Relaxed structures from a DFT study of SiHMe3 adsorbed on 4H-SiC(0001), with one H on each top Si atom

They can include metastable forms and reference structures, such as a clean host or a free molecule. Learned potentials proposed many of the starting structures, and made any amorphous part.

A slab (C51H34Si49), relaxed in r2SCAN+rVV10 with the first 36 atoms held:
134
Lattice="10.6518 0 0 -5.3259 9.2248 0 0 0 32" pbc="T T F"
H 0 0 5
H 5.326 0 5
H 2.663 1.537 5
H 7.989 1.537 5
H 0 3.075 5
H 5.326 3.075 5
H -2.663 4.612 5
H 2.663 4.612 5
H 0 6.15 5
H 5.326 6.15 5
H -2.663 7.687 5
H 2.663 7.687 5
C 0 0 6.098
C 5.326 0 6.098
C 2.663 1.537 6.098
C 7.989 1.537 6.098
C 0 3.075 6.098
C 5.326 3.075 6.098
C -2.663 4.612 6.098
C 2.663 4.612 6.098
C 0 6.15 6.098
C 5.326 6.15 6.098
C -2.663 7.687 6.098
C 2.663 7.687 6.098
Si 3.551 0 6.729
Si 8.877 0 6.729
Si 0.888 1.537 6.729
Si 6.213 1.537 6.729
Si -1.775 3.075 6.729
Si 3.551 3.075 6.729
Si 0.888 4.612 6.729
Si 6.213 4.612 6.729
Si -1.775 6.15 6.729
Si 3.551 6.15 6.729
Si -4.438 7.687 6.729
Si 0.888 7.687 6.729
C 3.551 0 8.617
C 8.877 0 8.617
C 0.888 1.537 8.617
C 6.214 1.537 8.617
C -1.775 3.075 8.617
C 3.551 3.075 8.617
C 0.888 4.612 8.617
C 6.214 4.612 8.617
C -1.775 6.15 8.617
C 3.551 6.15 8.617
C -4.438 7.687 8.617
C 0.888 7.687 8.617
Si 0 0 9.246
Si 5.326 0 9.246
Si 2.663 1.537 9.246
Si 7.989 1.537 9.246
Si 0 3.075 9.246
Si 5.326 3.075 9.246
Si -2.663 4.612 9.246
Si 2.663 4.612 9.246
Si 0 6.15 9.246
Si 5.326 6.15 9.246
Si -2.663 7.687 9.246
Si 2.663 7.687 9.246
C 0 0 11.129
C 5.326 0 11.129
C 2.663 1.537 11.129
C 7.989 1.537 11.129
C 0 3.075 11.129
C 5.326 3.075 11.129
C -2.663 4.612 11.129
C 2.663 4.612 11.13
C 0 6.149 11.129
C 5.326 6.15 11.129
C -2.663 7.687 11.13
C 2.663 7.687 11.129
Si 1.775 0 11.764
Si 7.101 0 11.764
Si -0.887 1.537 11.764
Si 4.438 1.538 11.764
Si 1.775 3.075 11.764
Si 7.101 3.075 11.764
Si -0.888 4.612 11.764
Si 4.439 4.612 11.764
Si -3.551 6.149 11.764
Si 1.776 6.149 11.764
Si -0.888 7.687 11.764
Si 4.439 7.687 11.764
C 1.775 0 13.657
C 7.101 0 13.656
C -0.887 1.538 13.657
C 4.438 1.538 13.656
C 1.776 3.074 13.656
C 7.101 3.075 13.657
C -0.888 4.612 13.656
C 4.439 4.612 13.657
C -3.551 6.149 13.657
C 1.776 6.149 13.656
C -0.888 7.687 13.656
C 4.439 7.687 13.656
Si 0 0 14.274
Si 5.326 0 14.271
Si 2.663 1.537 14.274
Si 7.989 1.538 14.273
Si 0 3.075 14.274
Si 5.326 3.075 14.274
Si -2.663 4.612 14.274
Si 2.664 4.611 14.273
Si 0 6.149 14.271
Si 5.326 6.149 14.274
Si -2.664 7.687 14.273
Si 2.664 7.687 14.271
H 5.324 0.001 15.761
H 10.65 -0.001 15.765
H 2.664 1.536 15.765
H 7.99 1.54 15.763
H 0.001 3.077 15.765
H 5.327 3.073 15.765
H -2.661 4.614 15.765
H 2.665 4.609 15.763
H 0 6.147 15.761
H 5.324 6.15 15.765
H -2.666 7.687 15.763
H 2.665 7.689 15.761
H 7.069 0.047 17.591
H 1.834 6.145 17.577
H -0.916 7.635 17.59
C 7.046 0.018 18.683
C 1.832 6.177 18.669
C -0.879 7.612 18.682
H 8.076 0.086 19.037
H 6.514 0.908 19.026
H 1.382 5.248 19.026
H 2.873 6.193 19.001
H -1.381 6.699 19.01
H -1.457 8.462 19.05
Si 0.892 7.674 19.281
H 0.896 7.667 20.773

A slab (C51H34Si49), relaxed in r2SCAN+rVV10 with the first 36 atoms held:
134
Lattice="10.6518 0 0 -5.3259 9.2248 0 0 0 32" pbc="T T F"
H 0 0 5
H 5.326 0 5
H 2.663 1.537 5
H 7.989 1.537 5
H 0 3.075 5
H 5.326 3.075 5
H -2.663 4.612 5
H 2.663 4.612 5
H 0 6.15 5
H 5.326 6.15 5
H -2.663 7.687 5
H 2.663 7.687 5
C 0 0 6.098
C 5.326 0 6.098
C 2.663 1.537 6.098
C 7.989 1.537 6.098
C 0 3.075 6.098
C 5.326 3.075 6.098
C -2.663 4.612 6.098
C 2.663 4.612 6.098
C 0 6.15 6.098
C 5.326 6.15 6.098
C -2.663 7.687 6.098
C 2.663 7.687 6.098
Si 3.551 0 6.729
Si 8.877 0 6.729
Si 0.888 1.537 6.729
Si 6.213 1.537 6.729
Si -1.775 3.075 6.729
Si 3.551 3.075 6.729
Si 0.888 4.612 6.729
Si 6.213 4.612 6.729
Si -1.775 6.15 6.729
Si 3.551 6.15 6.729
Si -4.438 7.687 6.729
Si 0.888 7.687 6.729
C 3.551 0 8.617
C 8.877 0 8.617
C 0.888 1.537 8.617
C 6.214 1.537 8.617
C -1.775 3.075 8.617
C 3.551 3.075 8.617
C 0.888 4.612 8.617
C 6.214 4.612 8.617
C -1.775 6.15 8.617
C 3.551 6.15 8.617
C -4.438 7.687 8.617
C 0.888 7.687 8.617
Si 0 0 9.246
Si 5.326 0 9.246
Si 2.663 1.537 9.246
Si 7.989 1.537 9.246
Si 0 3.075 9.246
Si 5.326 3.075 9.246
Si -2.663 4.612 9.246
Si 2.663 4.612 9.246
Si 0 6.149 9.246
Si 5.326 6.15 9.246
Si -2.663 7.687 9.246
Si 2.663 7.687 9.246
C 0 0 11.13
C 5.326 0 11.13
C 2.663 1.537 11.13
C 7.989 1.537 11.129
C 0 3.075 11.13
C 5.326 3.075 11.13
C -2.663 4.612 11.129
C 2.663 4.612 11.13
C 0 6.149 11.13
C 5.326 6.149 11.13
C -2.663 7.687 11.129
C 2.663 7.687 11.13
Si 1.775 0 11.763
Si 7.101 0 11.764
Si -0.888 1.537 11.764
Si 4.438 1.537 11.764
Si 1.775 3.075 11.765
Si 7.101 3.074 11.764
Si -0.888 4.612 11.764
Si 4.438 4.612 11.765
Si -3.551 6.149 11.763
Si 1.776 6.15 11.765
Si -0.887 7.687 11.763
Si 4.438 7.687 11.764
C 1.775 0 13.655
C 7.102 -0.001 13.657
C -0.888 1.538 13.657
C 4.438 1.537 13.657
C 1.775 3.075 13.657
C 7.101 3.074 13.656
C -0.888 4.612 13.657
C 4.438 4.612 13.657
C -3.551 6.149 13.655
C 1.776 6.15 13.657
C -0.887 7.687 13.655
C 4.438 7.687 13.657
Si 0 0 14.273
Si 5.327 -0.001 14.273
Si 2.663 1.537 14.273
Si 7.989 1.537 14.274
Si 0 3.075 14.275
Si 5.326 3.074 14.275
Si 2.663 4.612 14.275
Si 7.988 4.612 14.273
Si 0 6.15 14.273
Si 5.326 6.149 14.273
Si -2.663 7.687 14.269
Si 2.663 7.687 14.275
H 0.001 0.003 15.763
H 2.661 1.536 15.764
H 7.989 1.537 15.764
H -0.001 3.076 15.765
H 5.325 3.073 15.765
H 2.663 4.612 15.765
H 7.985 4.61 15.763
H 5.328 6.148 15.764
H 0 6.152 15.764
H -2.663 7.687 15.759
H 2.664 7.687 15.765
H 0.002 9.222 15.763
H -1.839 6.074 17.627
H 6.166 7.743 17.631
H -1.716 9.2 17.632
C -1.873 6.094 18.719
C -4.45 7.76 18.723
C -1.719 9.157 18.724
H -2.422 5.209 19.049
H 3.17 0.865 19.09
H -0.847 6.006 19.083
H 5.612 6.915 19.086
H -4.94 8.677 19.057
H -0.679 9.123 19.057
Si -2.681 7.669 19.325
H -2.68 7.666 20.816
